Relaxed structures from a DFT study of a free-standing (010) film of 10 cation layers cut from β (C2/m) Ga2O3; indexed on a 12.2 × 3.0 × 5.8 Å cell, with 3 HCl taken up on each face per 69 Å² cell

They can include metastable forms, forms that only their symmetry keeps from distorting, and reference structures, such as a clean host or a free molecule. Many lattices were held, and may come from another functional. Learned potentials proposed many of the starting structures, and made any amorphous part.

A film (6 Cl, 40 Ga, 6 H and 60 O atoms), relaxed in r2SCAN+rVV10:
112
Lattice="5.8131 0 0 2.8975 11.8942 0 0 0 31.6" pbc="T T F"
Cl 4.271 3.831 7.018
Cl 4.355 8.129 7.016
Cl 5.818 11.883 7.071
H 5.867 2.458 8.062
H 2.807 9.477 8.059
H 1.666 5.974 8.621
O 5.825 1.732 8.71
O 2.87 10.192 8.717
Ga 4.103 1.053 8.758
O 2.696 5.897 8.816
O 6.046 6.053 8.79
Ga 4.615 10.812 8.755
Ga 3.141 4.049 8.924
Ga 5.547 7.82 8.891
O 2.723 2.204 8.987
O 5.999 9.663 8.984
O 4.428 11.875 10.25
O 4.29 0.021 10.268
Ga 1.362 1.924 10.309
Ga 5.865 5.017 10.284
Ga 7.348 9.977 10.323
O 1.551 3.908 10.353
O 4.282 4.079 10.404
Ga 2.865 6.947 10.353
O 4.441 7.866 10.415
O 7.181 8.016 10.413
Ga 4.353 1.061 11.815
O 5.976 1.919 11.807
O 2.745 9.999 11.82
Ga 4.366 10.852 11.805
O 2.782 2.07 11.861
Ga 3.002 4.052 11.896
O 5.873 5.945 11.888
O 2.856 5.962 11.907
Ga 5.736 7.857 11.898
O 5.939 9.848 11.875
O 4.408 11.866 13.342
O 4.318 0.058 13.359
Ga 1.368 1.896 13.361
O 1.591 3.881 13.379
O 4.224 3.966 13.398
Ga 5.821 4.877 13.38
Ga 2.91 7.038 13.398
O 4.512 7.936 13.406
O 7.139 8.03 13.394
Ga 7.353 10.024 13.367
Ga 4.359 1.09 14.89
O 5.969 1.974 14.876
O 2.768 2.066 14.896
Ga 3.003 4.059 14.902
O 5.865 5.908 14.91
O 2.871 5.99 14.912
Ga 5.735 7.844 14.913
O 5.957 9.849 14.896
O 2.756 9.947 14.877
Ga 4.367 10.826 14.863
O 4.322 0.058 16.416
Ga 1.362 1.9 16.399
O 1.603 3.897 16.409
O 4.222 3.983 16.422
Ga 5.826 4.878 16.439
Ga 2.915 7.028 16.436
O 4.526 7.91 16.435
O 7.138 8.005 16.408
Ga 7.356 10.017 16.399
O 4.404 11.868 16.382
O 5.952 1.992 17.913
O 2.771 2.085 17.939
Ga 3.001 4.062 17.911
Ga 5.754 7.836 17.943
O 5.96 9.834 17.906
O 2.766 9.927 17.902
Ga 4.371 10.816 17.892
Ga 4.352 1.083 17.953
O 5.866 5.899 17.973
O 2.872 5.985 17.958
O 1.535 -0.001 19.38
Ga 1.338 1.889 19.423
O 1.548 3.888 19.415
O 7.17 8.004 19.416
Ga 7.365 10.012 19.421
O 4.343 0.041 19.46
O 4.192 4.032 19.5
Ga 5.796 4.924 19.539
Ga 2.933 7.021 19.49
O 4.559 7.858 19.482
Ga 2.864 4.06 20.865
O 5.947 9.836 20.858
O 2.865 9.967 20.876
Ga 4.443 10.881 20.917
O 5.965 1.885 20.99
O 2.859 2.073 20.989
O 2.904 5.988 21.04
Ga 5.78 7.894 20.987
Ga 4.37 0.957 21.086
O 5.908 5.949 21.083
O 1.656 3.823 22.273
O 7.142 8.192 22.321
O 1.696 0.008 22.442
Ga 1.39 1.922 22.435
Ga 7.621 10.03 22.44
Ga 2.734 7.056 22.565
O 4.461 7.722 22.565
O 7.1 11.784 22.551
Ga 6.274 5.113 22.692
H 5.579 11.806 22.711
H 4.509 8.442 23.221
Cl 4.421 4.367 23.508
O 1.704 6.053 23.823
H 2.196 5.352 24.279
Cl 2.985 9.696 24.311
Cl 1.097 2.043 24.584

A film (6 Cl, 40 Ga, 6 H and 60 O atoms), relaxed in r2SCAN+rVV10:
112
Lattice="5.8131 0 0 2.8975 11.8942 0 0 0 31.3" pbc="T T F"
Cl 4.361 3.786 7.006
Cl 4.464 8.091 7.012
Cl 2.908 0.035 7.063
H 5.911 2.442 8.049
H 2.849 9.463 8.052
H 7.054 5.943 8.616
O 5.849 1.728 8.709
O 2.895 10.187 8.701
Ga 4.618 10.865 8.746
Ga 4.105 1.108 8.753
O 2.677 5.865 8.784
O 6.025 6.021 8.813
Ga 3.175 4.099 8.884
Ga 5.584 7.869 8.925
O 2.721 2.256 8.977
O 5.998 9.716 8.985
O 4.293 0.045 10.248
O 1.532 0.004 10.256
Ga 1.371 1.942 10.314
Ga 5.857 4.97 10.35
Ga 2.858 6.902 10.278
O 7.172 8.011 10.347
Ga 7.358 9.996 10.304
O 1.54 3.902 10.409
O 4.281 4.05 10.409
O 4.441 7.84 10.403
Ga 4.354 1.066 11.808
O 5.976 1.92 11.814
O 2.744 10.002 11.802
Ga 4.367 10.86 11.802
O 2.782 2.07 11.869
Ga 2.988 4.059 11.893
O 2.85 5.972 11.881
O 5.866 5.956 11.904
Ga 5.719 7.866 11.897
O 5.938 9.849 11.858
O 4.314 0.055 13.348
O 4.403 11.864 13.344
Ga 1.367 1.897 13.361
O 1.584 3.887 13.389
O 4.213 3.979 13.399
Ga 5.814 4.878 13.393
Ga 2.901 7.04 13.372
O 4.499 7.948 13.401
O 7.131 8.037 13.375
Ga 7.351 10.024 13.357
Ga 4.356 1.09 14.876
O 5.965 1.975 14.872
O 2.766 2.069 14.895
Ga 2.994 4.071 14.908
O 5.855 5.921 14.911
O 2.86 6.004 14.899
Ga 5.721 7.853 14.909
O 2.749 9.947 14.87
O 5.951 9.852 14.89
Ga 4.36 10.828 14.868
O 4.318 0.056 16.401
Ga 1.365 1.906 16.391
O 1.595 3.905 16.41
O 4.207 4 16.43
Ga 5.818 4.881 16.433
Ga 2.898 7.038 16.424
O 4.507 7.922 16.429
O 7.121 8.016 16.406
Ga 7.349 10.018 16.392
O 4.397 11.868 16.389
Ga 4.359 1.094 17.927
O 5.957 2.002 17.899
O 2.775 2.09 17.925
Ga 2.995 4.077 17.943
Ga 5.722 7.845 17.94
O 5.94 9.834 17.911
O 2.755 9.926 17.901
Ga 4.356 10.826 17.907
O 5.861 5.918 17.956
O 2.855 6.002 17.952
O 1.511 0.01 19.397
O 4.308 0.026 19.419
Ga 1.363 1.92 19.403
O 1.582 3.902 19.442
O 7.136 8.018 19.431
Ga 7.342 10.007 19.408
O 4.201 4.055 19.498
Ga 5.824 4.914 19.499
Ga 2.895 7.015 19.492
O 4.517 7.868 19.486
O 5.898 1.894 20.897
O 5.895 9.85 20.891
O 2.823 9.999 20.891
Ga 4.315 0.956 21.022
O 2.816 2.065 20.952
Ga 3.002 4.05 20.996
O 5.887 5.952 21.045
Ga 5.725 7.89 20.986
Ga 4.399 10.919 20.951
O 2.835 5.993 21.051
O 1.642 3.77 22.315
O 7.075 8.205 22.323
Ga 1.228 1.924 22.376
Ga 7.53 10.047 22.416
O 1.67 0.075 22.488
Ga 2.646 7.056 22.546
O 7.032 11.814 22.516
O 4.352 4.241 22.598
Ga 6.075 4.919 22.554
O 4.391 7.677 22.591
H 5.596 11.892 22.684
H 4.306 3.518 23.248
H 4.452 8.391 23.251
Cl 7.263 5.984 24.237
Cl 5.92 2.146 24.288
Cl 2.903 9.736 24.294

A film (6 Cl, 40 Ga, 6 H and 60 O atoms), relaxed in r2SCAN+rVV10:
112
Lattice="5.8131 0 0 2.8975 11.8942 0 0 0 31.5" pbc="T T F"
Cl 4.373 3.768 6.998
Cl 4.459 8.066 6.999
Cl 2.91 0.014 7.051
H 5.919 2.421 8.039
H 2.857 9.44 8.043
H 7.061 5.922 8.604
Ga 4.111 1.085 8.735
O 5.856 1.705 8.696
O 2.901 10.165 8.692
Ga 4.623 10.843 8.739
O 2.681 5.844 8.772
O 6.031 6 8.799
Ga 3.181 4.077 8.874
Ga 5.586 7.847 8.907
O 2.728 2.235 8.965
O 6.004 9.693 8.969
O 4.297 0.022 10.231
O 4.434 11.876 10.248
Ga 1.376 1.921 10.302
Ga 5.861 4.951 10.337
Ga 2.859 6.88 10.267
O 7.173 7.989 10.336
Ga 7.362 9.973 10.292
O 1.544 3.882 10.395
O 4.285 4.032 10.399
O 4.442 7.819 10.386
Ga 4.355 1.047 11.786
O 5.978 1.899 11.8
O 5.94 9.828 11.843
O 2.746 9.979 11.79
Ga 4.369 10.838 11.796
O 2.784 2.051 11.857
Ga 2.988 4.041 11.881
O 5.867 5.936 11.891
O 2.85 5.953 11.871
Ga 5.718 7.846 11.879
O 4.313 0.033 13.323
Ga 1.368 1.876 13.349
Ga 7.352 10.003 13.343
O 4.403 11.842 13.34
O 1.582 3.869 13.376
O 4.209 3.962 13.39
Ga 5.811 4.86 13.382
Ga 2.898 7.02 13.365
O 4.495 7.93 13.38
O 7.128 8.017 13.362
Ga 4.353 1.072 14.845
O 5.964 1.952 14.858
O 2.763 2.05 14.879
Ga 2.986 4.054 14.897
O 5.848 5.908 14.896
O 2.855 5.99 14.895
Ga 5.715 7.839 14.885
O 5.951 9.833 14.878
O 2.75 9.925 14.857
Ga 4.359 10.81 14.87
O 4.315 0.031 16.364
Ga 1.362 1.884 16.382
O 1.582 3.894 16.393
O 4.192 3.989 16.421
Ga 5.803 4.87 16.419
Ga 2.892 7.019 16.427
O 4.497 7.914 16.405
O 7.115 8 16.391
Ga 7.356 9.998 16.38
O 4.398 11.843 16.396
Ga 4.347 1.083 17.874
O 5.951 1.972 17.884
O 2.759 2.066 17.892
Ga 2.963 4.066 17.93
O 5.846 5.912 17.941
Ga 5.718 7.835 17.895
O 5.95 9.811 17.919
O 2.769 9.906 17.889
Ga 4.37 10.814 17.93
O 2.854 6.001 17.963
O 4.286 0.002 19.36
Ga 1.351 1.885 19.402
O 1.545 3.894 19.403
O 7.18 8.009 19.4
Ga 7.386 10.006 19.4
O 4.381 11.856 19.437
O 4.154 4.047 19.473
Ga 5.782 4.877 19.472
Ga 2.931 6.969 19.537
O 4.534 7.867 19.487
O 2.765 2.062 20.846
Ga 5.87 7.847 20.849
Ga 4.267 1.01 20.899
O 5.847 1.918 20.854
Ga 2.929 4.013 20.979
O 5.815 5.923 21.017
O 5.878 9.826 20.968
O 2.772 9.999 20.953
O 2.805 5.96 21.088
Ga 4.363 10.932 21.056
O 1.55 3.7 22.298
O 7.051 8.079 22.286
Ga 1.104 1.86 22.405
Ga 7.379 9.976 22.42
O 7.013 11.881 22.425
O 1.62 0.105 22.524
O 4.27 4.124 22.535
Ga 5.966 4.878 22.539
H 3.122 0.074 22.681
Ga 2.451 6.814 22.717
H 4.283 3.366 23.15
Cl 4.355 7.318 23.567
O 7.059 5.814 23.82
Cl 5.777 2.197 24.315
H 1.686 5.11 24.319
Cl 7.959 9.893 24.502
